Relaxed structures from a DFT study of Ni(C2H4)Cl adsorbed on Al/Ni-terminated NiAl(110)

They can include metastable forms and reference structures, such as a clean host or a free molecule. Learned potentials proposed many of the starting structures, and made any amorphous part.

A slab (Al32C2ClH4Ni33), relaxed in rev-vdW-DF2 with the first 32 atoms held:
72
Lattice="9.9787 0 0 -3.3262 9.408 0 0 0 22.5" pbc="T T F"
Ni 0 0 6
Al 2.495 0 6
Ni 4.989 0 6
Al 7.484 0 6
Al -0.832 2.352 6
Ni 1.663 2.352 6
Al 4.158 2.352 6
Ni 6.652 2.352 6
Ni -1.663 4.704 6
Al 0.832 4.704 6
Ni 3.326 4.704 6
Al 5.821 4.704 6
Al -2.495 7.056 6
Ni 0 7.056 6
Al 2.495 7.056 6
Ni 4.989 7.056 6
Al 0.832 1.176 8.037
Ni 3.326 1.176 8.037
Al 5.821 1.176 8.037
Ni 8.316 1.176 8.037
Ni 0 3.528 8.037
Al 2.495 3.528 8.037
Ni 4.989 3.528 8.037
Al 7.484 3.528 8.037
Al -0.832 5.88 8.037
Ni 1.663 5.88 8.037
Al 4.158 5.88 8.037
Ni 6.653 5.88 8.037
Ni -1.663 8.232 8.037
Al 0.832 8.232 8.037
Ni 3.326 8.232 8.037
Al 5.821 8.232 8.037
Ni 5.006 0.006 10.025
Al 4.152 2.341 10.033
Ni 1.667 2.357 10.017
Al 0.825 4.71 10.046
Ni 3.308 4.699 10.018
Al 5.806 4.683 10.036
Ni 0.008 7.062 10.037
Ni 4.996 7.065 10.026
Ni 6.653 9.399 10.043
Al 2.497 -0.001 10.063
Ni 6.657 2.345 10.056
Al 9.144 2.347 10.058
Ni 8.3 4.693 10.098
Al -2.478 7.071 10.062
Al 2.506 7.062 10.052
Al 4.167 9.404 10.054
Ni 4.958 3.479 11.94
Ni 6.605 5.88 11.908
Ni 8.323 1.15 11.986
Ni 3.34 1.189 11.975
Ni 0.007 3.534 11.95
Ni 1.673 5.885 11.966
Ni 3.362 8.236 11.986
Ni -1.645 8.27 12.041
Al 0.835 1.202 12.136
Al 4.15 5.869 12.129
Al 0.865 8.245 12.138
Al 5.829 1.164 12.177
Al 2.489 3.531 12.167
Al -0.801 5.908 12.168
Al 5.86 8.201 12.238
Al 7.488 3.515 12.307
Ni -2.342 6.712 13.901
Cl 7.396 4.445 14.462
H -1.025 8.818 14.809
C -1.944 8.318 15.121
H -2.827 8.962 15.163
C -1.908 7.124 15.834
H -0.96 6.629 16.058
H 7.214 6.796 16.429

A slab (Al32C2ClH4Ni33), relaxed in rev-vdW-DF2 with the first 32 atoms held:
72
Lattice="9.9787 0 0 -3.3262 9.408 0 0 0 22.5" pbc="T T F"
Ni 0 0 6
Al 2.495 0 6
Ni 4.989 0 6
Al 7.484 0 6
Al -0.832 2.352 6
Ni 1.663 2.352 6
Al 4.158 2.352 6
Ni 6.652 2.352 6
Ni -1.663 4.704 6
Al 0.832 4.704 6
Ni 3.326 4.704 6
Al 5.821 4.704 6
Al -2.495 7.056 6
Ni 0 7.056 6
Al 2.495 7.056 6
Ni 4.989 7.056 6
Al 0.832 1.176 8.037
Ni 3.326 1.176 8.037
Al 5.821 1.176 8.037
Ni 8.316 1.176 8.037
Ni 0 3.528 8.037
Al 2.495 3.528 8.037
Ni 4.989 3.528 8.037
Al 7.484 3.528 8.037
Al -0.832 5.88 8.037
Ni 1.663 5.88 8.037
Al 4.158 5.88 8.037
Ni 6.653 5.88 8.037
Ni -1.663 8.232 8.037
Al 0.832 8.232 8.037
Ni 3.326 8.232 8.037
Al 5.821 8.232 8.037
Al 4.165 2.359 10.039
Ni 6.661 2.353 10.015
Ni -1.661 4.696 10.015
Al 0.835 4.702 10.039
Ni 3.329 4.712 10.017
Al 5.824 4.702 10.046
Al 7.479 7.047 10.038
Al 2.493 7.058 10.05
Ni 4.982 7.05 10.017
Al 4.161 9.405 10.039
Ni 0.017 0.012 10.073
Al -0.827 2.349 10.056
Ni 1.657 2.332 10.073
Ni 0.011 7.064 10.051
Al -0.826 9.404 10.1
Ni 1.659 9.395 10.051
Ni 8.321 1.156 11.956
Ni 3.38 1.258 11.988
Ni 0.021 3.529 11.956
Ni 5.007 3.54 11.969
Ni 1.659 5.883 11.957
Ni 6.647 5.859 11.969
Ni -1.722 8.153 11.988
Ni 3.322 8.235 11.957
Al 5.848 1.19 12.139
Al 2.513 3.56 12.145
Al -0.835 5.849 12.139
Al 5.797 8.204 12.145
Al 7.499 3.517 12.157
Al 4.153 5.883 12.163
Al 0.86 1.156 12.325
Al 0.821 8.24 12.26
Ni -0.61 9.25 13.92
Cl 0.944 1.093 14.619
H 0.804 7.129 14.789
H 1.858 8.634 14.798
C 0.855 8.214 14.928
C -0.06 8.851 15.78
H -0.873 8.287 16.246
H 3.517 0.394 16.257

A slab (Al32C2ClH4Ni33), relaxed in rev-vdW-DF2 with the first 32 atoms held:
72
Lattice="9.9787 0 0 -3.3262 9.408 0 0 0 22.5" pbc="T T F"
Ni 0 0 6
Al 2.495 0 6
Ni 4.989 0 6
Al 7.484 0 6
Al -0.832 2.352 6
Ni 1.663 2.352 6
Al 4.158 2.352 6
Ni 6.652 2.352 6
Ni -1.663 4.704 6
Al 0.832 4.704 6
Ni 3.326 4.704 6
Al 5.821 4.704 6
Al -2.495 7.056 6
Ni 0 7.056 6
Al 2.495 7.056 6
Ni 4.989 7.056 6
Al 0.832 1.176 8.037
Ni 3.326 1.176 8.037
Al 5.821 1.176 8.037
Ni 8.316 1.176 8.037
Ni 0 3.528 8.037
Al 2.495 3.528 8.037
Ni 4.989 3.528 8.037
Al 7.484 3.528 8.037
Al -0.832 5.88 8.037
Ni 1.663 5.88 8.037
Al 4.158 5.88 8.037
Ni 6.653 5.88 8.037
Ni -1.663 8.232 8.037
Al 0.832 8.232 8.037
Ni 3.326 8.232 8.037
Al 5.821 8.232 8.037
Al 2.486 0.005 10.045
Ni 6.661 2.355 10.043
Al 0.847 4.726 10.035
Ni 8.31 4.694 10.026
Ni 4.989 7.039 10.025
Ni -0.002 7.075 10.018
Al 2.503 7.065 10.033
Ni 1.659 9.403 10.017
Ni 6.649 9.398 10.037
Al 9.139 2.331 10.063
Ni 1.668 2.371 10.098
Al 4.161 2.357 10.058
Ni 3.334 4.702 10.056
Al 5.828 4.697 10.054
Al 7.482 7.044 10.052
Al 4.159 9.407 10.063
Ni -0.015 3.574 11.908
Ni 1.698 5.926 11.94
Ni 8.284 1.145 12.042
Ni 3.323 1.167 11.95
Ni 5.017 3.53 11.986
Ni 6.66 5.845 11.986
Ni -1.664 8.222 11.966
Ni 3.319 8.215 11.974
Al 5.797 1.164 12.136
Al -0.824 5.892 12.129
Al 5.819 8.196 12.139
Al 0.814 1.139 12.168
Al 7.527 3.502 12.237
Al 4.171 5.876 12.177
Al 0.827 8.236 12.167
Al 2.509 3.529 12.306
Ni -0.458 2.325 13.9
Cl 1.604 3.3 14.463
H 7.949 0.401 14.807
C 8.13 1.431 15.12
H 7.237 2.062 15.162
C 9.272 1.779 15.832
H 0.066 1.038 16.055
H -0.67 2.695 16.428

A slab (Al32C2ClH4Ni33), relaxed in rev-vdW-DF2 with the first 32 atoms held:
72
Lattice="9.9787 0 0 -3.3262 9.408 0 0 0 22.5" pbc="T T F"
Ni 0 0 6
Al 2.495 0 6
Ni 4.989 0 6
Al 7.484 0 6
Al -0.832 2.352 6
Ni 1.663 2.352 6
Al 4.158 2.352 6
Ni 6.652 2.352 6
Ni -1.663 4.704 6
Al 0.832 4.704 6
Ni 3.326 4.704 6
Al 5.821 4.704 6
Al -2.495 7.056 6
Ni 0 7.056 6
Al 2.495 7.056 6
Ni 4.989 7.056 6
Al 0.832 1.176 8.037
Ni 3.326 1.176 8.037
Al 5.821 1.176 8.037
Ni 8.316 1.176 8.037
Ni 0 3.528 8.037
Al 2.495 3.528 8.037
Ni 4.989 3.528 8.037
Al 7.484 3.528 8.037
Al -0.832 5.88 8.037
Ni 1.663 5.88 8.037
Al 4.158 5.88 8.037
Ni 6.653 5.88 8.037
Ni -1.663 8.232 8.037
Al 0.832 8.232 8.037
Ni 3.326 8.232 8.037
Al 5.821 8.232 8.037
Ni 5.002 0.024 10.025
Al 7.501 0.001 10.036
Al -0.827 2.336 10.037
Ni 6.658 2.348 10.027
Ni 1.674 2.368 10.017
Al 4.163 2.378 10.03
Ni 3.296 4.726 10.048
Al 5.798 4.689 10.029
Ni 8.297 4.685 10.025
Ni 4.978 7.041 10.017
Al 0.822 4.722 10.082
Al -2.492 7.056 10.095
Ni -0.021 7.071 10.066
Al 2.474 7.06 10.082
Ni -3.297 9.387 10.086
Al -0.83 9.406 10.095
Ni 3.373 1.278 11.95
Ni 6.573 5.8 11.947
Ni 8.34 1.159 11.973
Ni -0.025 3.474 11.967
Ni 4.969 3.542 11.981
Ni 3.37 8.275 11.966
Al 0.858 1.205 12.128
Al -0.901 5.772 12.122
Ni 1.584 5.936 12.087
Ni -1.628 8.206 12.129
Al 5.803 8.198 12.129
Al 0.909 8.336 12.122
Al 5.847 1.205 12.181
Al 7.467 3.493 12.18
Al 2.47 3.559 12.159
Al 4.121 5.894 12.159
Ni -0.141 7.157 13.896
Cl -1.959 8.389 14.412
H 1.311 5.141 14.837
H 2.28 6.714 14.887
C 1.319 6.216 15.026
C 0.332 6.797 15.816
H -0.493 6.202 16.219
H 0.483 7.775 16.281

A slab (Al32C2ClH4Ni33), relaxed in rev-vdW-DF2 with the first 32 atoms held:
72
Lattice="9.9787 0 0 -3.3262 9.408 0 0 0 22.5" pbc="T T F"
Ni 0 0 6
Al 2.495 0 6
Ni 4.989 0 6
Al 7.484 0 6
Al -0.832 2.352 6
Ni 1.663 2.352 6
Al 4.158 2.352 6
Ni 6.652 2.352 6
Ni -1.663 4.704 6
Al 0.832 4.704 6
Ni 3.326 4.704 6
Al 5.821 4.704 6
Al -2.495 7.056 6
Ni 0 7.056 6
Al 2.495 7.056 6
Ni 4.989 7.056 6
Al 0.832 1.176 8.037
Ni 3.326 1.176 8.037
Al 5.821 1.176 8.037
Ni 8.316 1.176 8.037
Ni 0 3.528 8.037
Al 2.495 3.528 8.037
Ni 4.989 3.528 8.037
Al 7.484 3.528 8.037
Al -0.832 5.88 8.037
Ni 1.663 5.88 8.037
Al 4.158 5.88 8.037
Ni 6.653 5.88 8.037
Ni -1.663 8.232 8.037
Al 0.832 8.232 8.037
Ni 3.326 8.232 8.037
Al 5.821 8.232 8.037
Ni 0.003 0.008 10.031
Al 7.493 0.015 10.043
Ni 6.662 2.351 10.012
Al 0.804 4.683 10.018
Ni 3.316 4.701 10.038
Al 5.805 4.705 10.048
Ni 8.29 4.695 10.015
Ni 4.974 7.054 10.047
Al 7.472 7.061 10.048
Al 2.493 0.012 10.054
Ni 4.987 0.003 10.069
Al -0.831 2.353 10.058
Ni 1.67 2.374 10.055
Al 4.157 2.362 10.052
Ni 0.002 7.068 10.069
Al 2.492 7.074 10.064
Ni 1.515 5.88 11.877
Ni 3.315 1.209 11.975
Ni 8.315 1.194 11.985
Ni -0.028 3.537 11.98
Ni 4.986 3.534 11.962
Ni 6.614 5.886 11.968
Ni -1.681 8.254 11.964
Ni 3.366 8.307 11.951
Al -0.913 5.88 12.132
Al 0.827 1.195 12.177
Al 5.818 1.216 12.154
Al 7.466 3.536 12.164
Al 4.128 5.889 12.178
Al 5.825 8.251 12.167
Al 2.478 3.574 12.271
Al 0.793 8.274 12.281
Ni 2.55 5.416 13.94
Cl 1.487 7.501 14.399
H 4.39 3.721 14.799
C 3.417 4.039 15.18
H 2.708 3.227 15.368
C 3.268 5.271 15.814
H 4.109 5.965 15.903
H 2.426 5.458 16.487
